Relaxed structures from a DFT study of CHC(O)CF2O adsorbed on Cu(111)

They can include metastable forms and reference structures, such as a clean host or a free molecule. Learned potentials proposed many of the starting structures, and made any amorphous part.

A slab (C3Cu64F2HO2), relaxed in rev-vdW-DF2 with the first 32 atoms held:
72
Lattice="10.2041 0 0 -5.102 8.837 0 0 0 22.5" pbc="T T F"
Cu 1.276 0.736 6
Cu 3.826 0.736 6
Cu 6.378 0.736 6
Cu 8.929 0.736 6
Cu 0 2.946 6
Cu 2.551 2.946 6
Cu 5.102 2.946 6
Cu 7.653 2.946 6
Cu -1.276 5.155 6
Cu 1.275 5.155 6
Cu 3.826 5.155 6
Cu 6.378 5.155 6
Cu -2.551 7.364 6
Cu 0 7.364 6
Cu 2.551 7.364 6
Cu 5.102 7.364 6
Cu 0 0 8.083
Cu 2.551 0 8.083
Cu 5.102 0 8.083
Cu 7.653 0 8.083
Cu -1.276 2.209 8.083
Cu 1.275 2.209 8.083
Cu 3.826 2.209 8.083
Cu 6.378 2.209 8.083
Cu -2.551 4.418 8.083
Cu 0 4.418 8.083
Cu 2.551 4.418 8.083
Cu 5.102 4.418 8.083
Cu -3.827 6.628 8.083
Cu -1.276 6.628 8.083
Cu 1.276 6.628 8.083
Cu 3.826 6.628 8.083
Cu 7.631 1.486 10.139
Cu 1.236 3.699 10.139
Cu 3.839 3.7 10.102
Cu -2.579 5.905 10.132
Cu 1.244 8.1 10.142
Cu 3.803 8.105 10.141
Cu -0.011 1.488 10.174
Cu 2.53 1.483 10.159
Cu 5.071 1.487 10.179
Cu -1.286 3.686 10.166
Cu 6.338 3.685 10.178
Cu -0.01 5.886 10.171
Cu 2.518 5.886 10.164
Cu 5.066 5.903 10.16
Cu -3.853 8.137 10.172
Cu -1.309 8.131 10.172
Cu 2.607 3.027 12.033
Cu 6.395 0.715 12.181
Cu 8.881 0.722 12.184
Cu 7.621 2.95 12.202
Cu -1.34 5.175 12.208
Cu 3.816 5.189 12.235
Cu 6.343 5.17 12.208
Cu -2.595 7.355 12.207
Cu -0.033 7.366 12.191
Cu 2.521 7.388 12.188
Cu 5.065 7.372 12.203
Cu 1.238 0.718 12.281
Cu 3.804 0.684 12.27
Cu 5.132 2.949 12.311
Cu -0.097 2.968 12.254
Cu 1.191 5.21 12.354
C 2.285 4.311 13.721
O 1.109 2.204 13.791
O 4.236 1.806 13.874
C 2.142 2.969 14.116
H 3.076 4.83 14.293
C 3.335 2.234 14.786
F 2.869 1.175 15.527
F 3.953 3.087 15.679

A slab (C3Cu64F2HO2), relaxed in rev-vdW-DF2 with the first 32 atoms held:
72
Lattice="10.2041 0 0 -5.102 8.837 0 0 0 22.5" pbc="T T F"
Cu 1.276 0.736 6
Cu 3.826 0.736 6
Cu 6.378 0.736 6
Cu 8.929 0.736 6
Cu 0 2.946 6
Cu 2.551 2.946 6
Cu 5.102 2.946 6
Cu 7.653 2.946 6
Cu -1.276 5.155 6
Cu 1.275 5.155 6
Cu 3.826 5.155 6
Cu 6.378 5.155 6
Cu -2.551 7.364 6
Cu 0 7.364 6
Cu 2.551 7.364 6
Cu 5.102 7.364 6
Cu 0 0 8.083
Cu 2.551 0 8.083
Cu 5.102 0 8.083
Cu 7.653 0 8.083
Cu -1.276 2.209 8.083
Cu 1.275 2.209 8.083
Cu 3.826 2.209 8.083
Cu 6.378 2.209 8.083
Cu -2.551 4.418 8.083
Cu 0 4.418 8.083
Cu 2.551 4.418 8.083
Cu 5.102 4.418 8.083
Cu -3.827 6.628 8.083
Cu -1.276 6.628 8.083
Cu 1.276 6.628 8.083
Cu 3.826 6.628 8.083
Cu 5.08 1.499 10.134
Cu -1.304 3.684 10.147
Cu 1.25 3.687 10.138
Cu -0.028 5.906 10.138
Cu -3.83 8.117 10.096
Cu -1.294 8.12 10.13
Cu -0.033 1.469 10.174
Cu 2.513 1.482 10.156
Cu 7.655 1.464 10.181
Cu 3.799 3.721 10.178
Cu 6.349 3.71 10.175
Cu -2.601 5.889 10.179
Cu 2.54 5.901 10.176
Cu 5.076 5.897 10.178
Cu 1.266 8.107 10.154
Cu 3.799 8.112 10.155
Cu 5.204 7.42 12.079
Cu 1.266 0.769 12.24
Cu 3.795 0.762 12.201
Cu 6.32 0.769 12.203
Cu 2.501 2.949 12.198
Cu 5.056 2.94 12.201
Cu 7.631 2.944 12.197
Cu -0.039 2.97 12.198
Cu 1.197 5.137 12.175
Cu -1.294 5.16 12.205
Cu -2.514 7.393 12.181
Cu -0.052 7.381 12.193
Cu 2.421 7.403 12.215
Cu 3.757 5.131 12.306
Cu 6.377 5.161 12.319
Cu 8.877 0.767 12.396
O 3.429 6.62 13.767
C 4.815 8.596 13.761
C 4.533 7.266 14.124
O 5.838 5.256 14.171
H 0.532 0.198 14.355
C 5.534 6.335 14.863
F -3.521 7.091 15.177
F 4.991 5.997 16.086

A slab (C3Cu64F2HO2), relaxed in rev-vdW-DF2 with the first 32 atoms held:
72
Lattice="10.2041 0 0 -5.102 8.837 0 0 0 22.5" pbc="T T F"
Cu 1.276 0.736 6
Cu 3.826 0.736 6
Cu 6.378 0.736 6
Cu 8.929 0.736 6
Cu 0 2.946 6
Cu 2.551 2.946 6
Cu 5.102 2.946 6
Cu 7.653 2.946 6
Cu -1.276 5.155 6
Cu 1.275 5.155 6
Cu 3.826 5.155 6
Cu 6.378 5.155 6
Cu -2.551 7.364 6
Cu 0 7.364 6
Cu 2.551 7.364 6
Cu 5.102 7.364 6
Cu 0 0 8.083
Cu 2.551 0 8.083
Cu 5.102 0 8.083
Cu 7.653 0 8.083
Cu -1.276 2.209 8.083
Cu 1.275 2.209 8.083
Cu 3.826 2.209 8.083
Cu 6.378 2.209 8.083
Cu -2.551 4.418 8.083
Cu 0 4.418 8.083
Cu 2.551 4.418 8.083
Cu 5.102 4.418 8.083
Cu -3.827 6.628 8.083
Cu -1.276 6.628 8.083
Cu 1.276 6.628 8.083
Cu 3.826 6.628 8.083
Cu -0.006 1.501 10.097
Cu 1.258 3.693 10.131
Cu 3.812 3.694 10.128
Cu -2.582 5.898 10.148
Cu -0.02 5.899 10.14
Cu -1.305 8.112 10.138
Cu 2.521 1.478 10.155
Cu 5.105 1.469 10.181
Cu 7.626 1.488 10.177
Cu -1.319 3.68 10.184
Cu 6.366 3.684 10.173
Cu 2.527 5.913 10.157
Cu 5.072 5.929 10.182
Cu -3.869 8.107 10.166
Cu 1.262 8.125 10.178
Cu 3.801 8.105 10.153
Cu 9.006 0.84 12.075
Cu 3.783 0.739 12.202
Cu 1.274 0.761 12.23
Cu 0.018 3.006 12.192
Cu 2.529 2.958 12.2
Cu 5.04 2.958 12.196
Cu 1.235 5.143 12.19
Cu 3.8 5.134 12.2
Cu -1.307 5.184 12.206
Cu 6.34 5.185 12.198
Cu 2.488 7.268 12.217
Cu -2.574 7.367 12.199
Cu -0.076 7.353 12.175
Cu 6.312 0.746 12.322
Cu 7.634 2.995 12.313
Cu 5.074 7.347 12.38
C 4.739 8.75 13.75
O 2.337 8.501 13.78
C 8.542 0.322 14.113
O 7.376 2.41 14.143
H 0.424 0.406 14.346
C 8.214 1.659 14.833
F -0.774 2.333 15.081
F 7.707 1.377 16.083
